Relaxed structures from a DFT study of a Si dangling bond (backed by three Si) near the interface of Al2O3/SiO2 on Si(001)

They can include metastable forms and reference structures, such as a clean host or a free molecule. Learned potentials proposed many of the starting structures, and made any amorphous part.

A periodic cell (Al84H7O238Si236, charge -1), relaxed in HSE06:
565
Lattice="10.8885 10.8885 0 -10.8885 10.8885 0 -0.3053 0.1939 35.7492" pbc="T T T"
Si -3.795 7.076 0.105
Si -3.795 17.964 0.105
Si 1.055 6.563 0.293
Si 1.055 17.451 0.293
Si -1.639 9.362 0.422
Si 9.249 9.362 0.422
Si -4.273 12.022 0.445
Si 6.615 12.022 0.445
Si -1.05 4.273 0.54
Si -1.051 15.162 0.54
Si -6.566 9.942 0.568
Si 4.322 9.941 0.568
Si -8.884 12.675 0.636
Si 2.005 12.675 0.635
Si -7.279 14.441 0.557
Si 3.61 14.441 0.557
Si -5.405 8.152 1.547
Si 5.483 8.152 1.547
Si 2.69 5.432 1.622
Si -2.717 5.518 1.618
Si 2.69 16.32 1.623
Si -2.717 16.407 1.618
Si 0.003 8.198 1.661
Si 0.003 19.087 1.66
Si 0.155 2.717 1.774
Si -2.737 10.886 1.794
Si 8.151 10.886 1.794
Si -5.442 13.603 1.752
Si 0.155 13.605 1.773
Si 5.446 13.603 1.752
Si -8.019 11.022 2.027
Si 2.87 11.022 2.026
Si -6.779 6.807 2.936
Si 4.11 6.807 2.936
Si -4.055 4.143 3.003
Si -4.056 15.031 3.003
Si -1.299 1.37 3.053
Si 1.412 4.139 3.149
Si -1.355 6.844 3.059
Si -9.509 9.543 3.068
Si -4.099 9.487 3.082
Si 1.38 9.543 3.068
Si 6.788 9.487 3.082
Si -1.298 12.258 3.053
Si 1.412 15.026 3.149
Si -1.357 17.733 3.059
Si -6.657 12.337 3.325
Si 4.232 12.336 3.325
Si -2.674 2.764 4.376
Si -5.426 5.484 4.377
Si -0.004 5.476 4.447
Si -8.117 8.16 4.375
Si -2.7 8.187 4.443
Si 2.771 8.16 4.376
Si -10.861 10.904 4.441
Si 0.028 10.903 4.441
Si -2.675 13.652 4.375
Si -5.427 16.372 4.377
Si -0.005 16.363 4.445
Si -2.701 19.076 4.443
Si -5.358 10.854 4.535
Si 5.53 10.854 4.536
Si -8.107 13.705 4.536
Si 2.782 13.704 4.536
Si -1.344 4.098 5.801
Si -4.067 6.823 5.776
Si 1.402 6.825 5.769
Si -6.784 9.512 5.81
Si 4.104 9.512 5.811
Si -1.334 9.552 5.799
Si -9.496 12.282 5.799
Si -3.982 12.272 5.792
Si 1.393 12.28 5.799
Si 6.906 12.272 5.793
Si -1.345 14.986 5.8
Si -6.742 15.054 5.84
Si 4.148 15.053 5.839
Si -4.068 17.713 5.777
Si 1.399 17.713 5.764
Si -1.336 20.443 5.799
Si -2.705 5.472 7.146
Si 0.044 8.186 7.131
Si -8.139 10.908 7.144
Si 2.75 10.906 7.146
Si -5.374 13.632 7.128
Si 5.518 13.634 7.131
Si -2.708 16.359 7.145
Si 0.045 19.076 7.126
Si 0.037 2.748 7.171
Si 2.751 5.497 7.177
Si -5.411 8.17 7.173
Si 5.478 8.17 7.175
Si -2.661 10.92 7.179
Si 8.23 10.924 7.182
Si 0.036 13.633 7.17
Si 2.751 16.386 7.172
Si -1.302 1.379 8.541
Si -4.054 4.115 8.507
Si 1.401 4.12 8.538
Si -6.789 6.839 8.54
Si -1.315 6.829 8.498
Si 4.1 6.841 8.545
Si -9.491 9.537 8.494
Si -4.035 9.546 8.521
Si 1.4 9.535 8.499
Si 6.852 9.55 8.522
Si -6.753 12.277 8.476
Si -1.301 12.26 8.539
Si 4.139 12.275 8.477
Si -4.061 15.005 8.506
Si 1.403 15.006 8.532
Si -1.318 17.72 8.492
Si -2.666 2.784 9.843
Si -2.677 13.66 9.832
Si -5.44 5.457 9.87
Si 0.038 5.498 9.901
Si -8.146 8.203 9.892
Si -2.657 8.184 9.885
Si 2.738 8.197 9.902
Si -10.83 10.871 9.869
Si -5.439 10.892 9.853
Si 0.053 10.862 9.874
Si 5.454 10.896 9.861
Si -8.082 13.642 9.863
Si 2.811 13.646 9.861
Si -5.447 16.339 9.879
Si 0.041 16.391 9.889
Si -2.653 19.078 9.883
Si 1.466 12.222 11.149
Si -4.068 12.299 11.126
Si 6.827 12.307 11.129
Si -1.328 4.13 11.236
Si -4.061 6.81 11.191
Si -9.432 12.231 11.156
Si -1.332 15.014 11.209
Si -4.067 17.709 11.185
Si 1.393 6.862 11.303
Si -6.79 9.536 11.264
Si -1.254 9.49 11.288
Si 4.099 9.536 11.263
Si -6.799 15.03 11.306
Si 4.111 15.025 11.294
Si 1.396 17.755 11.29
Si -1.259 20.399 11.279
Si 0.149 2.753 12.446
Si -2.685 10.955 12.421
Si 8.223 10.983 12.433
Si 0.127 13.621 12.42
Si -2.721 5.496 12.586
Si -5.414 8.139 12.577
Si 5.47 8.138 12.586
Si -8.154 10.902 12.617
Si 2.734 10.898 12.626
Si -5.376 13.624 12.554
Si 5.539 13.644 12.567
Si -2.739 16.365 12.562
Si 2.694 5.495 12.718
Si 2.732 16.409 12.688
Si 0.068 8.14 12.795
Si 0.09 19.063 12.771
Si -1.278 1.465 13.718
Si 6.865 9.624 13.741
Si -1.28 12.313 13.7
Si -4.017 9.6 13.757
Si -6.78 12.309 13.881
Si 4.131 12.304 13.868
Si 1.297 14.969 13.93
Si -3.979 4.066 13.976
Si 1.205 4.135 14.004
Si -4.024 14.956 13.959
Si -1.388 17.614 14.015
Si -1.337 6.642 14.078
Si -6.716 6.825 14.098
Si 4.153 6.822 14.094
Si -9.427 9.62 14.177
Si 1.456 9.602 14.173
Si -2.123 3.145 15.112
Si -2.477 8.456 15.078
Si -5.48 10.811 15.099
Si 5.411 10.812 15.108
Si -2.221 13.938 15.075
Si -2.504 19.397 15.088
Si -0.326 10.811 15.222
Si 10.56 10.833 15.218
Si 2.933 13.84 15.17
Si -8.001 13.866 15.158
Si -0.549 15.738 15.203
Si -5.643 15.987 15.333
Si 5.273 15.98 15.325
Si -7.681 8.54 15.435
Si 3.204 8.539 15.437
O -1.29 9.52 15.38
O -1.277 20.408 15.371
Si -0.469 4.931 15.529
O -6.501 9.637 15.605
O 4.386 9.637 15.601
O -6.86 14.949 15.599
O 4.036 14.955 15.595
H -4.832 11.419 16.288
H 6.058 11.416 16.298
O -2.592 13.111 16.466
O 8.317 13.125 16.453
O -3.163 8.322 16.577
O 7.719 8.343 16.584
O -8.543 13.25 16.578
O 2.342 13.26 16.581
H -0.162 16.049 16.607
O -0.449 0.64 16.702
O -0.45 11.54 16.693
O -5.084 5.366 16.841
O -5.08 16.252 16.839
O -7.94 8.164 17.032
O 2.952 8.168 17.035
Si -1.698 12.221 17.495
Si 9.189 12.232 17.487
Si -2.799 7.819 18.036
Si -2.802 18.718 18.041
O -3.017 6.244 18.097
O -3.008 17.138 18.068
O -7.051 10.409 18.239
O 3.846 10.409 18.241
Si -8.305 13.274 18.158
Si 2.585 13.273 18.164
Si -4.395 5.416 18.283
O 8.314 11.179 18.338
Si -4.386 16.309 18.278
Si -7.616 8.903 18.43
Si 3.274 8.905 18.433
O -2.566 11.175 18.352
O -1.066 2.417 18.521
O -6.735 12.901 18.543
O 4.153 12.901 18.544
O -1.069 13.319 18.509
O -1.312 8.066 18.624
O -1.31 18.952 18.622
O 2.318 3.834 18.855
O -9.25 12.185 18.882
O 1.635 12.185 18.881
O 2.31 14.724 18.853
O -3.966 4.015 18.97
O -3.949 14.912 18.966
O -3.803 8.648 19.144
O 7.089 8.653 19.148
O -9.038 9.025 19.227
O 1.855 9.037 19.231
Si -6.558 11.495 19.308
Si 4.335 11.495 19.311
O -5.239 6.145 19.409
O 5.671 6.155 19.408
O -6.67 8.286 19.538
O 4.218 8.282 19.538
Al -3.284 10.359 19.68
Al 7.61 10.372 19.676
O -5.052 11.129 19.888
O 5.839 11.131 19.893
Si -0.941 2.717 20.068
Al -5.145 7.718 20.053
Al 5.745 7.726 20.058
Si -0.943 13.602 20.064
Si -1.211 8.023 20.247
Si -1.21 18.916 20.248
O 0.098 3.911 20.292
Si 1.712 4.035 20.343
O 0.096 14.798 20.284
Si 1.71 14.921 20.347
Si -3.82 3.803 20.562
O -1.715 9.549 20.62
O 9.178 9.554 20.616
Al -9.348 11.92 20.573
Al 1.54 11.915 20.573
Si -3.818 14.692 20.56
O -7.395 11.595 20.747
O 3.493 11.596 20.746
O -2.351 13.98 20.747
O -0.34 1.335 20.829
O -2.352 3.096 20.751
Si 1.562 8.78 20.766
O -0.344 12.219 20.817
Si 1.562 19.667 20.765
O -1.961 6.807 20.904
O 0.262 7.893 20.858
O -1.963 17.697 20.898
O 0.261 18.78 20.86
O 2.146 5.42 20.956
O -4.983 13.709 21.038
O 5.905 13.708 21.049
O 2.14 16.307 20.956
O 2.146 2.672 21.247
O 2.143 13.558 21.246
O -3.092 11.35 21.293
O 7.802 11.352 21.294
Al -4.646 12.074 21.405
Al 6.247 12.075 21.412
O -9.501 10.273 21.485
O 1.386 10.274 21.488
O -3.734 5.048 21.629
Al -1.403 10.976 21.641
Al 9.492 10.978 21.643
O -3.731 15.934 21.629
O -4.84 7.942 21.754
O 6.049 7.95 21.756
O 2.522 8.155 21.932
O 2.521 19.041 21.931
Al -2.091 5.627 22.155
Al 2.843 6.387 22.172
Al -7.338 12.814 22.225
Al 3.553 12.812 22.226
Al -2.089 16.519 22.154
Al 2.842 17.275 22.172
O 4.464 5.828 22.508
O 4.461 16.713 22.505
O -5.739 12.045 22.782
O 5.149 12.04 22.784
O -1.036 4.53 22.906
O -1.034 15.42 22.901
Al -4.638 5.97 23.026
Al -8.541 9.922 23.049
Al -4.636 16.856 23.031
Al 2.347 9.921 23.051
Al -5.322 8.626 23.24
Al 5.567 8.625 23.245
O -0.889 10.878 23.248
O 10 10.873 23.252
O -8.286 11.709 23.377
O 2.602 11.708 23.377
O -2.829 6.445 23.55
O -6.846 9.535 23.517
O 4.041 9.533 23.524
O -7.531 14.049 23.546
O 3.357 14.049 23.544
O -2.828 17.334 23.549
O 2.323 5.833 23.783
O 2.322 16.72 23.783
Al 4.009 4.767 23.925
Al 4.01 15.655 23.924
O -4.497 9.993 24.087
O 6.392 9.992 24.09
O -5.012 15.442 24.06
O 5.876 15.444 24.059
Al -5.97 10.997 24.153
Al 4.918 10.996 24.157
O 0.503 13.357 24.248
O 0.503 2.468 24.25
O -5.097 7.276 24.293
O 5.795 7.275 24.296
Al -0.773 3.744 24.381
Al -0.773 14.634 24.378
Al -0.702 1.159 24.479
O -0.151 7.533 24.471
Al -0.702 12.049 24.478
Al -8.682 13.077 24.512
Al 2.206 13.078 24.512
O -0.151 18.423 24.47
O -9.221 9.427 24.612
O 1.666 9.427 24.614
Al 1.033 6.284 24.845
Al -1.884 7.21 24.789
Al 1.033 17.174 24.844
Al -1.884 18.098 24.79
O -1.925 2.362 24.903
O -1.924 13.252 24.901
O -2.054 8.949 25.031
O -2.054 19.837 25.032
Al -0.14 9.27 25.227
Al -0.14 20.16 25.226
O -0.059 4.972 25.427
O -0.061 15.862 25.425
Al -3.565 9.629 25.541
Al 7.324 9.628 25.545
O 4.099 4.72 25.705
Al -7.751 9.398 25.677
Al 3.138 9.397 25.677
O -11 11.05 25.73
O -6.726 10.953 25.741
O -0.113 11.05 25.729
O 4.161 10.952 25.744
O 4.099 15.607 25.704
Al -4.953 15.148 25.792
Al 5.935 15.149 25.79
O -7.129 7.778 25.93
O 3.76 7.777 25.93
Al -5.487 7.203 26.015
Al 5.401 7.201 26.017
O -5.105 13.214 25.981
O 5.783 13.213 25.98
Al -3.252 13.025 26.213
Al 7.636 13.025 26.214
O -8.221 13.07 26.219
O 2.667 13.071 26.218
O -3.19 11.131 26.314
O 7.698 11.13 26.317
O -3.276 3.936 26.373
O -3.275 14.824 26.373
O 1.492 6.56 26.532
O -2.037 6.754 26.516
O 1.491 17.45 26.531
O -2.037 17.642 26.516
O -4.646 8.672 26.628
O 6.242 8.671 26.63
O -4.6 5.855 26.721
O -4.6 16.742 26.723
Al -6.562 12.609 26.823
Al 4.327 12.61 26.823
O -0.151 9.074 27.038
O -0.151 19.962 27.037
Al 3.328 4.699 27.25
Al 0.279 5.357 27.208
Al 3.328 15.587 27.249
Al 0.278 16.245 27.207
Al -2.905 5.391 27.317
O -8.396 9.218 27.333
O 2.493 9.217 27.333
Al -2.905 16.279 27.318
Al 2.635 7.451 27.543
Al -10.712 10.994 27.467
Al 0.176 10.995 27.466
Al 2.635 18.34 27.542
O 1.647 4.228 27.559
O 1.647 15.117 27.558
O -0.057 2.075 27.707
Al -1.289 7.937 27.722
O -0.057 12.963 27.704
Al -1.289 18.826 27.722
O -1.235 4.523 27.824
O -1.235 15.411 27.824
Al 1.664 2.421 27.873
Al 1.664 13.31 27.872
O 3.903 6.206 27.965
O -2.774 12.8 27.956
O 8.114 12.8 27.958
O -6.712 14.206 27.996
O 4.176 14.206 27.996
O 3.902 17.095 27.964
Al -2.76 10.969 28.061
Al 8.129 10.969 28.063
O -9.12 11.473 28.07
O 1.768 11.474 28.069
O -2.702 8.914 28.238
O 8.187 8.913 28.239
Al -1.419 2.868 28.434
Al -4.481 8.765 28.431
Al 6.408 8.765 28.433
O -6.524 11.596 28.404
O 4.365 11.596 28.405
Al -1.419 13.756 28.434
O -0.32 6.628 28.485
Al -7.855 10.363 28.502
Al 3.033 10.364 28.501
O -0.321 17.516 28.485
O 9.786 10.849 28.714
O -1.103 10.85 28.713
O -6.245 9.034 28.886
O 4.644 9.034 28.887
O -4.215 10.723 28.997
O 6.673 10.722 28.999
O -2.804 5.761 29.335
O -2.804 16.648 29.336
O -4.845 7.141 29.426
O 6.044 7.141 29.428
O 2.321 7.243 29.414
O 2.321 18.132 29.414
O 2.259 2.733 29.679
Al -0.986 5.308 29.661
Al -6.754 6.728 29.687
Al 4.135 6.728 29.688
Si -5.418 11.59 29.705
Si 5.47 11.59 29.706
O 2.258 13.621 29.678
Al -0.985 16.196 29.661
Al -6.853 14.156 29.769
Al 4.034 14.156 29.769
O -1.525 3.559 30.055
O -1.524 14.447 30.054
O 0.808 4.847 30.236
O -8.049 9.887 30.21
O 2.839 9.886 30.209
O -5.532 13.094 30.218
O 5.356 13.095 30.219
O 0.808 15.735 30.235
O 4.111 5.018 30.434
Si -0.928 10.758 30.36
Si 9.961 10.758 30.361
O 4.111 15.907 30.433
Si -3.772 6.478 30.464
Si -6.566 9.241 30.513
Si 4.322 9.241 30.514
Si -3.772 17.365 30.465
Al 1.233 6.705 30.734
O -1.2 9.221 30.713
O -10.316 11.064 30.701
O 0.572 11.065 30.7
Al 1.234 17.594 30.734
O -1.201 20.11 30.715
Si 1.385 3.45 30.933
O -5.735 10.558 30.939
O 5.152 10.558 30.941
O -1.946 11.819 30.925
O 8.943 11.82 30.925
Si 1.385 14.338 30.933
O -0.622 6.643 30.993
O -0.621 17.532 30.992
O -6.546 7.818 31.172
O 4.342 7.818 31.173
O -3.02 7.646 31.281
O -3.02 18.533 31.282
Al -1.446 2.51 31.48
Al -9.18 10.126 31.525
Al 1.708 10.126 31.525
Al -1.446 13.398 31.48
Si -1.473 7.913 31.58
Si -1.473 18.801 31.581
O 0.271 2.69 31.742
O -4.303 5.606 31.727
O 0.271 13.579 31.743
O -4.304 16.493 31.727
O 2.711 3.613 31.92
O 2.712 14.501 31.918
Si 3.386 5.089 31.987
O 2.241 6.153 32.028
O 1.194 8.443 31.951
Si 3.387 15.977 31.987
O 2.241 17.041 32.027
O 1.195 19.331 31.952
O -2.568 2.859 32.687
O -8.282 10.942 32.73
O 2.607 10.942 32.729
O -2.567 13.747 32.687
O 4.465 5.32 33.127
O -1.059 8.057 33.136
O 4.465 16.208 33.126
O -1.058 18.945 33.136
Si -4.835 5.552 33.296
Si -4.836 16.44 33.295
Si 0.513 8.37 33.466
Si 0.514 19.258 33.466
O -4.268 4.267 34.041
O 0.645 9.889 33.995
O -4.269 15.154 34.04
O 0.645 20.777 33.995
Si -3.147 3.111 34.119
Si -3.147 13.999 34.119
Si -8.873 10.776 34.199
Si 2.016 10.775 34.198
O -4.56 6.779 34.332
O -4.56 17.667 34.331
O 1.131 7.359 34.55
O 1.132 18.248 34.551
O -3.866 12.734 34.825
O 7.022 12.735 34.826
O -9.311 12.163 34.892
O 1.578 12.162 34.892
H -7.242 14.859 34.884
H 3.647 14.86 34.885
H -1.419 10.295 35.009
H 9.468 10.296 35.009
O -1.939 3.615 35.053
O -7.873 9.834 35.063
O 3.016 9.833 35.063
O -1.94 14.504 35.053
O -3.003 8.439 35.579
O 7.884 8.44 35.578
O -0.339 5.595 35.678
O -5.718 11.139 35.726
O 5.17 11.139 35.726
O -0.339 16.484 35.678
